Relaxed structures: Pm-3m ScRh3(111) on Fd-3m LuIr2(111)

1 cell of ScRh3(111) on 1 of LuIr2(111), with [01-1] along [10-1]; the film is strained by −4.5% and −4.5% in the plane and +2.8% along its normal. The learned potential PET-MAD placed the film on the substrate, for up to three pairs of terminations. DFT then relaxed up to 6 Å on each side of the interface, with the rest of the substrate held and the rest of the film rigid, and the same atoms of each slab alone.

The interface (12 Ir, 6 Lu, 18 Rh and 6 Sc atoms), relaxed in r2SCAN+rVV10:
42
Lattice="5.2542 0 0 -2.6271 4.5503 0 0 0 38.4" pbc="T T F"
Lu 2.626 1.516 6.762
Ir 2.627 4.546 7.088
Lu 0.004 3.032 7.85
Ir 1.3 0.749 9.313
Ir 3.959 0.743 9.312
Ir 2.638 3.048 9.306
Lu 0.001 3.032 10.993
Ir 2.628 1.517 11.437
Lu 0 0 11.991
Ir 2.608 0.009 13.591
Ir 1.319 2.277 13.596
Ir 3.913 2.266 13.611
Lu -0.014 0.039 15.196
Ir -0.005 3.052 15.7
Lu 2.608 1.529 16.536
Ir -1.366 3.845 17.787
Ir 1.35 3.86 17.779
Ir -0.02 1.621 17.961
Rh -0.016 0.102 20.058
Sc 2.614 0.157 20.071
Rh -1.336 2.401 20.094
Rh 1.304 2.399 20.076
Sc -0.009 1.677 22.389
Rh 2.617 1.671 22.366
Rh -1.317 3.958 22.386
Rh 1.301 3.954 22.379
Rh 1.299 0.905 24.68
Rh 3.931 0.905 24.674
Rh -0.01 3.178 24.691
Sc 2.618 3.178 24.673
Rh -0.006 0.145 26.988
Sc 2.621 0.146 26.988
Rh -1.319 2.421 26.986
Rh 1.307 2.421 26.988
Sc -0.009 1.664 29.239
Rh 2.62 1.671 29.282
Rh -1.327 3.934 29.279
Rh 1.314 3.935 29.28
Rh 1.296 0.914 31.51
Rh 3.939 0.911 31.515
Rh -0.01 3.175 31.513
Sc 2.617 3.183 31.682

The strained slab of Pm-3m ScRh3(111) alone (18 Rh and 6 Sc atoms), relaxed in r2SCAN+rVV10:
24
Lattice="5.2542 0 0 -2.6271 4.5503 0 0 0 25.6" pbc="T T F"
Sc 2.62 0.119 6.923
Rh -0.007 0.13 7.123
Rh -1.306 2.386 7.118
Rh 1.297 2.388 7.123
Rh 2.61 1.629 9.337
Rh -1.32 3.922 9.337
Rh 1.285 3.923 9.343
Sc -0.017 1.641 9.396
Rh 1.294 0.883 11.638
Rh 3.923 0.881 11.642
Rh -0.018 3.156 11.642
Sc 2.613 3.155 11.642
Rh -0.014 0.119 13.95
Sc 2.613 0.119 13.95
Rh -1.327 2.394 13.948
Rh 1.299 2.394 13.95
Sc -0.017 1.638 16.201
Rh 2.612 1.644 16.244
Rh -1.335 3.908 16.241
Rh 1.306 3.909 16.242
Rh 1.288 0.887 18.472
Rh 3.931 0.885 18.477
Rh -0.018 3.149 18.475
Sc 2.609 3.156 18.644

The interface (12 Ir, 6 Lu, 18 Rh and 6 Sc atoms), relaxed in r2SCAN+rVV10:
42
Lattice="5.2542 0 0 -2.6271 4.5503 0 0 0 38.4" pbc="T T F"
Ir 1.298 0.739 6.741
Ir 3.968 0.739 6.734
Ir 2.631 3.051 6.729
Lu 0.004 3.029 7.976
Ir 2.632 1.521 8.824
Lu -2.624 4.547 9.279
Ir -1.297 2.281 10.91
Ir 1.312 2.278 10.921
Ir 0.005 4.543 10.914
Lu 0 0 12.521
Ir 0.012 3.042 13.097
Lu 2.63 1.518 13.55
Ir -0.029 1.489 15.198
Ir -1.351 3.8 15.197
Ir 1.291 3.786 15.239
Lu 2.564 1.495 16.794
Ir 2.578 4.522 17.408
Lu -0.097 2.988 17.76
Rh 3.743 0.656 19.492
Rh 2.408 2.938 19.508
Sc 1.169 0.685 19.973
Rh -0.316 2.87 20.368
Rh 3.073 1.781 21.973
Sc 1.688 4.013 22.215
Rh 0.425 1.727 22.532
Rh -0.915 4.067 22.549
Rh 0.355 0.186 24.748
Rh 3.012 0.185 24.724
Sc -0.967 2.453 24.723
Rh 1.696 2.475 24.698
Sc 1.698 0.962 27.023
Rh 4.325 0.961 27.021
Rh 0.385 3.237 27.023
Rh 3.011 3.237 27.023
Rh 0.378 1.725 29.315
Rh 3.018 1.726 29.317
Rh -0.928 3.989 29.315
Sc 1.698 3.999 29.274
Rh 0.379 0.205 31.548
Rh 1.701 2.494 31.545
Rh 3.02 0.203 31.55
Sc -0.928 2.484 31.717
